Relaxed structures: I-4 Ni3P(100) on I-42d CuPN2(101)

1 cell of Ni3P(100) on 2 of CuPN2(101), with [001] along [010]; the film is strained by +3.1% and +0.2% in the plane and −1.8% along its normal. The learned potential PET-MAD placed the film on the substrate, for up to three pairs of terminations. DFT then relaxed up to 6 Å on each side of the interface, with the rest of the substrate held and the rest of the film rigid, and the same atoms of each slab alone.

The interface (20 Cu, 40 N, 36 Ni and 32 P atoms), relaxed in r2SCAN+rVV10:
128
Lattice="4.45 0 0 0 8.8651 0 0 0 46.08" pbc="T T F"
Cu 0.013 6.995 6.859
N 1.547 8.017 6.972
Cu 0.218 0.445 7.676
N 1.122 2.101 8.281
P 4.418 3.327 8.284
N 3.306 6.464 8.308
P 2.208 7.699 8.379
N 3.008 0.247 8.917
N 0.755 4.657 8.969
P 2.24 1.656 9.358
P 0.005 6.029 9.383
N 3.362 2.832 9.624
N 1.129 7.242 9.626
Cu 2.23 4.378 10.261
Cu 0.007 8.808 10.314
N 1.469 1.325 10.831
N 3.678 5.767 10.851
Cu 4.431 2.68 11.297
Cu 2.224 7.136 11.312
N 1.111 4.273 12.106
N 3.335 8.707 12.111
P 2.218 1.048 12.25
P 4.445 5.477 12.256
N 2.961 2.434 12.751
N 0.736 6.867 12.751
P 2.225 3.821 13.232
P 0 8.254 13.232
N 1.113 0.587 13.387
N 3.337 5.02 13.387
Cu 0 2.164 14.194
Cu 2.225 6.596 14.194
N 1.489 3.551 14.675
N 3.714 7.983 14.675
Cu 2.225 0.506 15.157
Cu 0 4.938 15.157
N 3.337 2.082 15.963
N 1.113 6.515 15.963
P 2.225 3.28 16.119
P 0 7.713 16.119
N 0.736 0.235 16.6
N 2.961 4.668 16.6
P 0 1.623 17.081
P 2.225 6.055 17.081
N 1.113 2.821 17.236
N 3.337 7.253 17.236
Cu 0 4.397 18.043
Cu 2.225 8.83 18.043
N 3.714 1.352 18.524
N 1.489 5.785 18.524
Cu 2.225 2.74 19.005
Cu 0 7.172 19.005
N 3.337 4.316 19.812
N 1.113 8.749 19.812
P 0 1.082 19.968
P 2.225 5.514 19.968
N 0.736 2.469 20.449
N 2.961 6.902 20.449
P 2.225 8.297 20.925
P 4.442 3.849 20.957
N 3.337 0.634 21.093
N 1.117 5.048 21.099
Cu 0.024 6.629 21.836
Cu 2.188 2.199 21.971
N 1.45 8.037 22.334
N 3.716 3.564 22.412
Cu 0.007 0.599 22.894
Cu 2.199 4.947 22.893
N 3.343 6.568 23.5
N 1.134 2.096 23.743
P 2.222 7.769 23.77
P 0.015 3.296 23.883
N 2.988 0.254 24.232
N 0.727 4.726 24.326
P 4.395 6.172 24.718
P 2.259 1.556 24.933
N 1.108 7.314 24.865
N 3.339 2.852 24.991
Cu 2.102 4.622 25.812
N 3.535 5.99 26.057
Cu 2.142 7.378 26.61
Ni 3.532 3.083 26.948
Ni 1.962 1.139 27.081
P 1.167 3.174 27.466
Ni 4.267 6.47 27.706
P 3.365 8.527 28.132
Ni 2.202 4.959 28.228
Ni 4.375 1.584 28.605
Ni 1.158 8.296 28.787
Ni 4.361 4.214 29.041
Ni 2.204 2.55 29.321
P 0.942 6.099 29.567
Ni 3.066 6.808 29.777
Ni 3.101 0.331 30.315
P 0.957 1.003 30.444
Ni 2.216 4.535 30.711
Ni 4.329 2.837 30.994
Ni 1.123 7.695 31.202
Ni 4.363 5.498 31.44
Ni 2.164 2.082 31.924
P 3.337 7.567 31.883
Ni 4.384 0.616 32.441
P 1.113 3.979 32.483
Ni 2.133 6.032 32.896
Ni 3.366 3.843 33.153
Ni 2.102 8.698 33.381
Ni 4.423 6.986 33.674
P 3.17 1.676 33.929
Ni 0.902 2.358 34.071
Ni 0.863 4.768 34.591
P 3.166 5.46 34.766
Ni 4.406 0.11 35.015
Ni 2.118 7.319 35.337
Ni 3.333 3.262 35.525
Ni 2.149 1.024 35.8
P 1.101 3.176 36.171
Ni 4.424 6.548 36.209
Ni 2.116 5.105 36.696
P 3.341 8.39 36.864
Ni 4.449 1.57 37.104
Ni 4.296 4.386 37.647
Ni 1.099 8.233 37.732
Ni 2.237 2.546 37.908
Ni 3.194 6.751 38.34
P 0.935 6.13 38.383
Ni 3.205 0.436 38.852
P 1.092 1.093 39.128
Ni 2.143 4.532 39.061
Ni 4.278 2.757 39.269

The slab of I-42d CuPN2(101) alone (20 Cu, 40 N and 20 P atoms), relaxed in r2SCAN+rVV10:
80
Lattice="4.45 0 0 0 8.8651 0 0 0 33.6" pbc="T T F"
Cu 0.013 6.995 7.06
N 1.547 8.017 7.173
Cu 0.218 0.445 7.877
N 1.122 2.101 8.481
P 4.418 3.327 8.484
N 3.306 6.464 8.509
P 2.208 7.699 8.579
N 3.008 0.247 9.117
N 0.755 4.657 9.17
P 2.24 1.656 9.559
P 0.005 6.029 9.584
N 3.362 2.832 9.824
N 1.129 7.242 9.827
Cu 2.23 4.378 10.462
Cu 0.007 8.808 10.515
N 1.469 1.325 11.032
N 3.678 5.767 11.052
Cu 4.431 2.68 11.498
Cu 2.224 7.136 11.512
N 1.111 4.273 12.307
N 3.335 8.707 12.312
P 2.218 1.048 12.451
P 4.445 5.477 12.457
N 2.961 2.434 12.952
N 0.736 6.867 12.952
P 2.225 3.821 13.433
P 0 8.254 13.433
N 1.113 0.587 13.588
N 3.337 5.02 13.588
Cu 0 2.164 14.395
Cu 2.225 6.596 14.395
N 1.489 3.551 14.876
N 3.714 7.983 14.876
Cu 2.225 0.506 15.357
Cu 0 4.938 15.357
N 3.337 2.082 16.164
N 1.113 6.515 16.164
P 2.225 3.28 16.319
P 0 7.713 16.319
N 0.736 0.235 16.8
N 2.961 4.668 16.8
P 0 1.623 17.282
P 2.225 6.055 17.282
N 1.113 2.821 17.437
N 3.337 7.253 17.437
Cu 0 4.397 18.244
Cu 2.225 8.83 18.244
N 3.714 1.352 18.725
N 1.489 5.785 18.725
Cu 2.225 2.74 19.206
Cu 0 7.172 19.206
N 3.337 4.316 20.013
N 1.113 8.749 20.013
P 0 1.082 20.168
P 2.225 5.514 20.168
N 0.736 2.469 20.649
N 2.961 6.902 20.649
P 4.443 3.857 21.147
P 2.216 8.286 21.148
N 3.339 0.626 21.304
N 1.113 5.058 21.293
Cu 2.212 2.214 22.118
Cu 4.446 6.616 22.11
N 3.697 3.592 22.581
N 1.463 8.008 22.567
Cu 4.427 0.581 23.116
Cu 2.213 4.99 23.088
N 1.125 2.095 23.797
N 3.361 6.55 23.791
P 2.23 7.759 24.033
P 0.003 3.278 24.053
N 2.977 0.263 24.464
N 0.776 4.671 24.527
P 4.425 6.092 25.03
P 2.194 1.606 25.104
N 3.347 2.812 25.137
N 1.093 7.301 25.122
Cu 2.433 4.444 25.792
N 3.728 5.79 26.433
Cu 2.188 6.763 26.619

The strained slab of I-4 Ni3P(100) alone (36 Ni and 12 P atoms), relaxed in r2SCAN+rVV10:
48
Lattice="4.45 0 0 0 8.8651 0 0 0 25.6" pbc="T T F"
Ni 3.436 3.275 6.702
P 1.158 3.193 7.018
Ni 2.268 1.161 7.055
Ni 4.228 6.303 7.337
P 3.448 8.334 7.61
Ni 2.146 4.978 7.802
Ni 0.011 1.555 8.097
Ni 1.176 8.23 8.356
Ni 4.348 4.24 8.691
Ni 2.202 2.594 8.984
P 0.944 6.106 9.176
Ni 3.065 6.809 9.367
Ni 3.161 0.339 9.831
P 0.987 0.989 9.985
Ni 2.218 4.563 10.31
Ni 4.336 2.805 10.575
Ni 1.131 7.712 10.783
Ni 4.366 5.516 11.049
Ni 2.163 2.06 11.511
P 3.333 7.582 11.459
Ni 4.383 0.611 12.021
P 1.111 3.974 12.063
Ni 2.131 6.027 12.476
Ni 3.364 3.838 12.732
Ni 2.101 8.693 12.96
Ni 4.421 6.982 13.253
P 3.168 1.671 13.509
Ni 0.9 2.353 13.65
Ni 0.861 4.763 14.17
P 3.164 5.455 14.346
Ni 4.404 0.106 14.595
Ni 2.116 7.314 14.916
Ni 3.331 3.257 15.105
Ni 2.147 1.02 15.38
P 1.099 3.172 15.75
Ni 4.422 6.544 15.789
Ni 2.114 5.1 16.276
P 3.34 8.385 16.444
Ni 4.448 1.566 16.683
Ni 4.294 4.382 17.227
Ni 1.097 8.229 17.311
Ni 2.236 2.541 17.488
Ni 3.192 6.746 17.919
P 0.934 6.125 17.963
Ni 3.204 0.431 18.431
Ni 2.142 4.527 18.64
P 1.091 1.088 18.708
Ni 4.276 2.753 18.849

The interface (20 Cu, 40 N, 36 Ni and 32 P atoms), relaxed in r2SCAN+rVV10:
128
Lattice="4.45 0 0 0 8.8651 0 0 0 46.08" pbc="T T F"
Cu 0.013 6.995 6.876
N 1.547 8.017 6.988
Cu 0.218 0.445 7.693
N 1.122 2.101 8.297
P 4.418 3.327 8.3
N 3.306 6.464 8.325
P 2.208 7.699 8.395
N 3.008 0.247 8.933
N 0.755 4.657 8.986
P 2.24 1.656 9.374
P 0.005 6.029 9.399
N 3.362 2.832 9.64
N 1.129 7.242 9.643
Cu 2.23 4.378 10.278
Cu 0.007 8.808 10.33
N 1.469 1.325 10.848
N 3.678 5.767 10.867
Cu 4.431 2.68 11.314
Cu 2.224 7.136 11.328
N 1.111 4.273 12.123
N 3.335 8.707 12.127
P 2.218 1.048 12.266
P 4.445 5.477 12.273
N 2.961 2.434 12.768
N 0.736 6.867 12.768
P 2.225 3.821 13.249
P 0 8.254 13.249
N 1.113 0.587 13.404
N 3.337 5.02 13.404
Cu 0 2.164 14.211
Cu 2.225 6.596 14.211
N 1.489 3.551 14.692
N 3.714 7.983 14.692
Cu 2.225 0.506 15.173
Cu 0 4.938 15.173
N 3.337 2.082 15.98
N 1.113 6.515 15.98
P 2.225 3.28 16.135
P 0 7.713 16.135
N 0.736 0.235 16.616
N 2.961 4.668 16.616
P 0 1.623 17.097
P 2.225 6.055 17.097
N 1.113 2.821 17.253
N 3.337 7.253 17.253
Cu 0 4.397 18.059
Cu 2.225 8.83 18.059
N 3.714 1.352 18.541
N 1.489 5.785 18.541
Cu 2.225 2.74 19.022
Cu 0 7.172 19.022
N 3.337 4.316 19.829
N 1.113 8.749 19.829
P 0 1.082 19.984
P 2.225 5.514 19.984
N 0.736 2.469 20.465
N 2.961 6.902 20.465
P 4.445 3.855 20.96
P 2.221 8.291 20.954
N 3.341 0.625 21.112
N 1.113 5.055 21.111
Cu 2.217 2.191 21.909
Cu 0.01 6.632 21.893
N 3.697 3.577 22.398
N 1.467 8.025 22.379
Cu 2.234 4.968 22.893
Cu 4.425 0.564 22.953
N 1.147 2.119 23.619
N 3.357 6.562 23.609
P 0.005 3.286 23.848
P 2.236 7.783 23.829
N 2.944 0.29 24.314
N 0.78 4.67 24.296
P 0.013 6.087 24.737
P 2.191 1.668 24.88
N 1.137 7.255 24.91
N 3.379 2.851 25.012
N 3.775 5.726 26.166
Cu 1.316 4.259 26.3
Cu 2.196 6.92 26.561
Ni 1.155 1.716 26.773
Ni 3.505 3.768 26.863
P 2.421 0.201 27.437
Ni 0.045 8.339 27.551
Ni 0.091 5.871 27.926
P 2.222 5.135 28.268
Ni 3.592 1.761 28.427
Ni 1.239 3.254 28.669
Ni 2.437 7.316 28.902
Ni 1.275 0.683 29.251
Ni 3.532 4.088 29.612
P 0.182 7.47 29.591
P 2.454 2.213 30.236
Ni 1.194 5.586 30.169
Ni 3.441 0.129 30.625
Ni 0.242 2.33 30.899
Ni 3.38 6.329 31.108
Ni 1.265 8.055 31.403
P 0.023 4.505 31.667
Ni 2.21 3.83 31.785
Ni 2.203 1.422 32.355
P 0.024 0.74 32.495
Ni 1.273 6.05 32.75
Ni 3.402 7.763 33.046
Ni 0.216 2.906 33.273
Ni 3.432 5.096 33.529
P 2.413 3.042 33.942
Ni 1.235 8.544 33.981
Ni 3.457 1.115 34.492
P 0.187 6.65 34.543
Ni 1.229 4.58 34.948
Ni 2.43 6.777 35.208
Ni 1.19 1.864 35.41
Ni 3.524 3.628 35.677
P 2.279 0.047 36.02
Ni 4.447 8.262 36.177
Ni 4.373 5.861 36.625
P 2.251 5.178 36.818
Ni 3.49 1.675 37.011
Ni 1.215 3.313 37.289
Ni 2.472 7.277 37.644
Ni 1.301 0.632 37.89
Ni 3.454 4.046 38.182
P 0.303 7.408 38.373
Ni 1.087 5.38 38.655
Ni 3.546 0.226 38.921
P 2.457 2.255 38.977
Ni 0.276 2.352 39.252

The strained slab of I-4 Ni3P(100) alone (36 Ni and 12 P atoms), relaxed in r2SCAN+rVV10:
48
Lattice="4.45 0 0 0 8.8651 0 0 0 25.6" pbc="T T F"
Ni 1.182 1.853 6.737
P 2.391 0.157 6.886
Ni 3.406 3.574 6.945
Ni 0.054 8.375 7.152
P 2.233 5.189 7.627
Ni 0.044 5.799 7.681
Ni 3.548 1.606 8.109
Ni 2.4 7.288 8.273
Ni 1.146 3.436 8.373
Ni 1.311 0.618 8.897
P 0.193 7.451 9.141
Ni 3.423 4.152 9.313
P 2.405 2.23 9.845
Ni 1.287 5.606 9.794
Ni 3.446 0.087 10.218
Ni 0.194 2.312 10.483
Ni 3.42 6.377 10.671
Ni 1.25 8.04 11.008
P 0.017 4.528 11.252
Ni 2.158 3.825 11.423
Ni 2.202 1.414 11.95
P 0.024 0.732 12.091
Ni 1.273 6.042 12.345
Ni 3.402 7.755 12.641
Ni 0.216 2.898 12.869
Ni 3.432 5.088 13.124
P 2.413 3.034 13.537
Ni 1.234 8.537 13.577
Ni 3.457 1.107 14.087
P 0.187 6.642 14.139
Ni 1.228 4.572 14.543
Ni 2.429 6.769 14.803
Ni 1.189 1.856 15.006
Ni 3.523 3.621 15.273
P 2.278 0.04 15.615
Ni 4.446 8.254 15.772
Ni 4.373 5.853 16.221
P 2.251 5.17 16.413
Ni 3.49 1.668 16.606
Ni 1.215 3.305 16.885
Ni 2.472 7.269 17.239
Ni 1.301 0.624 17.486
Ni 3.454 4.038 17.777
P 0.302 7.4 17.968
Ni 1.087 5.372 18.251
Ni 3.545 0.218 18.517
P 2.457 2.247 18.573
Ni 0.276 2.344 18.848

The interface (20 Cu, 40 N, 36 Ni and 32 P atoms), relaxed in r2SCAN+rVV10:
128
Lattice="4.45 0 0 0 8.8651 0 0 0 46.08" pbc="T T F"
Cu 0.013 6.995 6.773
N 1.547 8.017 6.886
Cu 0.218 0.445 7.59
N 1.122 2.101 8.195
P 4.418 3.327 8.197
N 3.306 6.464 8.222
P 2.208 7.699 8.293
N 3.008 0.247 8.831
N 0.755 4.657 8.883
P 2.24 1.656 9.272
P 0.005 6.029 9.297
N 3.362 2.832 9.537
N 1.129 7.242 9.54
Cu 2.23 4.378 10.175
Cu 0.007 8.808 10.228
N 1.469 1.325 10.745
N 3.678 5.767 10.765
Cu 4.431 2.68 11.211
Cu 2.224 7.136 11.226
N 1.111 4.273 12.02
N 3.335 8.707 12.025
P 2.218 1.048 12.164
P 4.445 5.477 12.17
N 2.961 2.434 12.665
N 0.736 6.867 12.665
P 2.225 3.821 13.146
P 0 8.254 13.146
N 1.113 0.587 13.301
N 3.337 5.02 13.301
Cu 0 2.164 14.108
Cu 2.225 6.596 14.108
N 1.489 3.551 14.589
N 3.714 7.983 14.589
Cu 2.225 0.506 15.07
Cu 0 4.938 15.07
N 3.337 2.082 15.877
N 1.113 6.515 15.877
P 2.225 3.28 16.033
P 0 7.713 16.033
N 0.736 0.235 16.514
N 2.961 4.668 16.514
P 0 1.623 16.995
P 2.225 6.055 16.995
N 1.113 2.821 17.15
N 3.337 7.253 17.15
Cu 0 4.397 17.957
Cu 2.225 8.83 17.957
N 3.714 1.352 18.438
N 1.489 5.785 18.438
Cu 2.225 2.74 18.919
Cu 0 7.172 18.919
N 3.337 4.316 19.726
N 1.113 8.749 19.726
P 0 1.082 19.881
P 2.225 5.514 19.881
N 0.736 2.469 20.363
N 2.961 6.902 20.363
P 2.221 8.292 20.849
P 4.446 3.854 20.86
N 3.336 0.629 21.011
N 1.117 5.053 21.011
Cu 4.447 6.623 21.784
Cu 2.194 2.199 21.874
N 3.712 3.579 22.299
N 1.451 8.01 22.26
Cu 4.434 0.566 22.827
Cu 2.187 4.938 22.82
N 3.345 6.543 23.469
N 1.11 2.076 23.618
P 2.209 7.74 23.709
P 4.441 3.28 23.775
N 2.963 0.235 24.166
N 0.718 4.686 24.275
P 4.406 6.13 24.692
P 2.25 1.587 24.811
N 3.317 2.844 24.838
N 1.104 7.282 24.81
Cu 2.208 4.405 25.627
N 3.495 5.979 26.013
Cu 2.275 7.499 26.494
Ni 1.963 1.251 26.972
P 4.295 1.796 27.302
Ni 3.121 5.276 27.634
Ni 0.96 3.646 27.808
Ni 4.169 8.563 27.883
Ni 0.955 6.342 28.321
P 1.968 8.38 28.544
Ni 3.135 2.903 28.719
Ni 0.95 1.373 29.249
P 4.285 4.79 29.316
Ni 3.222 6.911 29.652
Ni 2.029 4.706 29.938
Ni 3.225 0.65 30.118
Ni 0.95 7.824 30.44
P 2.174 2.48 30.71
Ni 0.023 3.174 30.851
Ni 0.008 5.594 31.403
P 2.196 6.289 31.537
Ni 0.922 0.942 31.804
Ni 3.261 8.12 32.078
Ni 1.991 4.095 32.312
Ni 3.223 1.906 32.569
P 4.242 3.96 32.982
Ni 0.971 7.322 33.022
P 2.017 0.373 33.592
Ni 3.196 5.875 33.55
Ni 0.998 2.426 34.005
Ni 4.214 0.237 34.261
Ni 1.031 5.089 34.496
Ni 3.14 3.4 34.759
P 4.418 6.911 35.054
Ni 2.224 7.586 35.186
Ni 2.234 1.137 35.699
P 4.402 1.853 35.858
Ni 3.199 5.352 36.177
Ni 0.956 3.724 36.448
Ni 4.231 8.53 36.605
Ni 1.011 6.327 36.973
Ni 3.146 2.937 37.258
P 2.044 8.382 37.283
Ni 0.976 1.458 37.825
P 4.233 4.928 38.118
Ni 3.206 6.883 38.296
Ni 2.003 4.631 38.624
Ni 3.209 0.695 38.706
Ni 0.786 8.052 38.894
P 2.184 2.544 39.335
Ni 4.429 3.142 39.305

The strained slab of I-4 Ni3P(100) alone (36 Ni and 12 P atoms), relaxed in r2SCAN+rVV10:
48
Lattice="4.45 0 0 0 8.8651 0 0 0 25.6" pbc="T T F"
Ni 2.193 1.172 6.772
P 4.42 1.786 6.75
Ni 3.039 5.147 7.178
Ni 0.995 3.637 7.371
Ni 4.249 8.566 7.444
Ni 1.01 6.289 7.794
P 2.025 8.264 7.971
Ni 3.201 2.855 8.245
Ni 0.924 1.377 8.826
P 4.274 4.793 8.802
Ni 3.245 6.846 9.118
Ni 2.003 4.653 9.479
Ni 3.194 0.591 9.61
Ni 0.977 7.817 9.907
P 2.181 2.458 10.232
Ni 0.019 3.181 10.373
Ni 0.008 5.598 10.91
P 2.198 6.273 11.037
Ni 0.916 0.913 11.324
Ni 3.266 8.1 11.582
Ni 1.992 4.082 11.841
Ni 3.228 1.892 12.079
P 4.247 3.946 12.492
Ni 0.976 7.308 12.531
P 2.023 0.359 13.101
Ni 3.201 5.861 13.06
Ni 1.003 2.412 13.514
Ni 4.22 0.223 13.771
Ni 1.036 5.074 14.006
Ni 3.145 3.386 14.269
P 4.423 6.897 14.563
Ni 2.23 7.572 14.695
Ni 2.24 1.122 15.208
P 4.407 1.839 15.368
Ni 3.204 5.338 15.687
Ni 0.962 3.71 15.957
Ni 4.237 8.516 16.114
Ni 1.016 6.313 16.482
Ni 3.151 2.922 16.768
P 2.049 8.368 16.792
Ni 0.981 1.444 17.334
P 4.239 4.914 17.627
Ni 3.212 6.868 17.806
Ni 2.008 4.617 18.134
Ni 3.215 0.68 18.215
Ni 0.792 8.037 18.404
P 2.19 2.53 18.845
Ni 4.434 3.128 18.815
